Relaxed structures: P42/nmc ZrO2(001) on R-3m NaHF2(01-12)

4 cells of ZrO2(001) on 3 of NaHF2(01-12), with [110] along [01-1-1]; the film is strained by −0.9% and −2.3% in the plane and +0.9% along its normal. The learned potential PET-MAD placed the film on the substrate, for up to three pairs of terminations. DFT then relaxed up to 6 Å on each side of the interface, with the rest of the substrate held and the rest of the film rigid, and the same atoms of each slab alone.

The interface (42 F, 21 H, 21 Na, 56 O and 28 Zr atoms), relaxed in r2SCAN+rVV10:
168
Lattice="0 4.9676 0 -10.0773 0 0 0 0 50.4" pbc="T T F"
F -8.399 1.583 7.007
F -5.04 1.583 7.007
F -1.681 1.583 7.007
H -8.399 0.558 7.364
H -5.04 0.558 7.364
H -1.681 0.558 7.364
Na -6.72 2.957 7.444
Na -3.361 2.957 7.444
Na -0.001 2.957 7.444
F -8.398 4.415 7.779
F -5.039 4.415 7.779
F -1.68 4.415 7.779
F -6.719 2.78 9.69
F -3.36 2.78 9.69
F -0.001 2.78 9.69
H -6.719 1.742 10.129
H -3.36 1.742 10.129
H -0.001 1.742 10.129
Na -8.4 4.23 10.085
Na -5.041 4.23 10.085
Na -1.682 4.23 10.085
F -6.72 0.694 10.56
F -3.361 0.694 10.56
F -0.002 0.694 10.56
F -8.398 3.954 12.368
F -5.039 3.954 12.368
F -1.68 3.954 12.368
Na -6.718 0.425 12.812
Na -3.359 0.425 12.812
Na 0 0.425 12.812
H -8.398 2.909 12.812
H -5.039 2.909 12.812
H -1.68 2.909 12.812
F -8.398 1.863 13.255
F -5.039 1.863 13.255
F -1.68 1.863 13.255
F -6.718 0.122 15.047
F -3.359 0.122 15.047
F 0 0.122 15.047
Na -8.398 1.56 15.49
Na -5.039 1.56 15.49
Na -1.68 1.56 15.49
H -6.718 4.044 15.49
H -3.359 4.044 15.49
H 0 4.044 15.49
F -6.718 2.998 15.934
F -3.359 2.998 15.934
F 0 2.998 15.934
F -8.398 1.258 17.725
F -5.039 1.258 17.725
F -1.68 1.258 17.725
H -8.398 0.212 18.168
H -5.039 0.212 18.168
H -1.68 0.212 18.168
Na -6.718 2.696 18.168
Na -3.359 2.696 18.168
Na 0 2.696 18.168
F -8.398 4.134 18.612
F -5.039 4.134 18.612
F -1.68 4.134 18.612
F -0.078 2.315 20.449
F -6.641 2.397 20.361
F -3.352 2.494 20.446
H -6.757 1.36 20.79
Na -5.026 3.966 20.82
H -10.072 1.317 20.92
Na -8.399 3.718 20.854
H -3.334 1.478 20.978
Na -1.703 3.906 20.991
F -6.839 0.311 21.226
F -10.013 0.26 21.434
F -3.321 0.488 21.507
F -8.25 2.23 22.726
F -5.18 3.947 22.967
F -1.844 3.713 23.355
Na -6.728 0.578 23.502
H -8.188 2.949 23.45
Na -9.743 0.573 23.667
H -5.279 3.071 23.654
Na -3.727 0.548 23.855
H -1.373 3.159 24.024
F -8.22 3.993 24.228
F -5.332 2.107 24.278
F -0.487 2.238 24.74
O -7.938 1.647 25.529
O -2.951 1.948 25.577
O -5.276 4.579 25.585
O -0.413 4.641 25.612
Zr -9.161 3.188 26.178
Zr -4.136 3.23 26.57
Zr -6.637 0.669 26.688
Zr -1.556 0.913 26.657
O -7.871 4.163 27.375
O -0.255 2.25 27.544
O -2.879 4.516 27.474
O -5.354 2.001 27.575
O -2.829 2.033 28.236
O -7.743 1.707 28.291
O -5.416 4.489 28.256
O -0.491 4.766 28.278
Zr -4.187 0.843 29.246
Zr -6.736 3.243 29.194
Zr -1.638 3.384 29.192
Zr -9.251 0.87 29.314
O -7.994 4.487 30.223
O -5.456 2.07 30.274
O -0.42 2.146 30.288
O -2.926 4.545 30.251
O -7.999 2.044 30.846
O -2.96 2.054 30.84
O -5.453 4.567 30.844
O -0.391 4.608 30.852
Zr -6.713 0.843 31.875
Zr -1.674 0.843 31.875
Zr -9.232 3.326 31.875
Zr -4.193 3.326 31.875
O -5.451 2.084 32.931
O -0.412 2.084 32.931
O -7.97 4.567 32.931
O -2.932 4.567 32.931
O -7.971 2.082 33.443
O -2.932 2.082 33.443
O -5.451 4.566 33.443
O -0.413 4.566 33.443
Zr -9.232 0.84 34.499
Zr -4.194 0.84 34.499
Zr -6.713 3.324 34.499
Zr -1.674 3.324 34.499
O -5.452 2.084 35.555
O -0.413 2.084 35.555
O -7.971 4.568 35.555
O -2.932 4.568 35.555
O -7.971 2.084 36.067
O -2.933 2.084 36.067
O -5.452 4.568 36.067
O -0.413 4.568 36.067
Zr -6.713 0.843 37.122
Zr -1.674 0.843 37.122
Zr -9.232 3.326 37.122
Zr -4.193 3.326 37.122
O -5.449 2.082 38.15
O -0.41 2.082 38.15
O -7.968 4.566 38.15
O -2.93 4.566 38.15
O -7.969 2.083 38.736
O -2.93 2.083 38.736
O -5.45 4.567 38.736
O -0.411 4.567 38.736
Zr -9.236 0.846 39.76
Zr -4.197 0.846 39.76
Zr -6.717 3.33 39.76
Zr -1.678 3.33 39.76
O -5.438 2.105 40.755
O -0.4 2.105 40.755
O -7.958 4.588 40.755
O -2.919 4.588 40.755
O -7.955 2.107 41.459
O -2.917 2.107 41.459
O -5.436 4.591 41.459
O -0.397 4.591 41.459
Zr -6.699 0.863 42.424
Zr -1.66 0.863 42.424
Zr -9.218 3.347 42.424
Zr -4.179 3.347 42.424
O -5.442 2.108 43.398
O -0.404 2.108 43.398
O -7.962 4.592 43.398
O -2.923 4.592 43.398

The strained slab of P42/nmc ZrO2(001) alone (56 O and 28 Zr atoms), relaxed in r2SCAN+rVV10:
84
Lattice="0 4.9676 0 -10.0773 0 0 0 0 32" pbc="T T F"
O -7.998 2.095 7.105
O -2.959 2.095 7.105
O -5.479 4.579 7.105
O -0.44 4.579 7.105
Zr -6.739 0.853 8.07
Zr -1.7 0.853 8.07
Zr -9.258 3.337 8.07
Zr -4.22 3.337 8.07
O -5.477 2.093 9.035
O -0.438 2.093 9.035
O -7.996 4.577 9.035
O -2.958 4.577 9.035
O -7.996 2.092 9.741
O -2.958 2.092 9.741
O -5.477 4.575 9.741
O -0.438 4.575 9.741
Zr -9.258 0.852 10.738
Zr -4.22 0.852 10.738
Zr -6.739 3.336 10.738
Zr -1.7 3.336 10.738
O -5.478 2.095 11.763
O -0.439 2.095 11.763
O -7.997 4.578 11.763
O -2.958 4.578 11.763
O -7.998 2.095 12.342
O -2.959 2.095 12.342
O -5.478 4.579 12.342
O -0.44 4.579 12.342
Zr -6.742 0.849 13.376
Zr -1.703 0.849 13.376
Zr -9.261 3.333 13.376
Zr -4.223 3.333 13.376
O -5.48 2.09 14.432
O -0.442 2.09 14.432
O -8 4.574 14.432
O -2.961 4.574 14.432
O -8 2.089 14.944
O -2.961 2.089 14.944
O -5.481 4.573 14.944
O -0.442 4.573 14.944
Zr -9.262 0.847 16
Zr -4.223 0.847 16
Zr -6.742 3.33 16
Zr -1.704 3.33 16
O -5.481 2.091 17.056
O -0.442 2.091 17.056
O -8 4.575 17.056
O -2.962 4.575 17.056
O -8.001 2.091 17.568
O -2.962 2.091 17.568
O -5.481 4.574 17.568
O -0.443 4.574 17.568
Zr -6.742 0.849 18.623
Zr -1.703 0.849 18.623
Zr -9.261 3.333 18.623
Zr -4.223 3.333 18.623
O -5.478 2.088 19.651
O -0.44 2.088 19.651
O -7.998 4.572 19.651
O -2.959 4.572 19.651
O -7.998 2.09 20.237
O -2.96 2.09 20.237
O -5.479 4.574 20.237
O -0.44 4.574 20.237
Zr -9.265 0.853 21.261
Zr -4.227 0.853 21.261
Zr -6.746 3.336 21.261
Zr -1.707 3.336 21.261
O -5.468 2.111 22.256
O -0.429 2.111 22.256
O -7.987 4.595 22.256
O -2.949 4.595 22.256
O -7.985 2.114 22.96
O -2.946 2.114 22.96
O -5.465 4.598 22.96
O -0.427 4.598 22.96
Zr -6.728 0.87 23.925
Zr -1.69 0.87 23.925
Zr -9.248 3.353 23.925
Zr -4.209 3.353 23.925
O -5.472 2.115 24.899
O -0.433 2.115 24.899
O -7.991 4.599 24.899
O -2.953 4.599 24.899
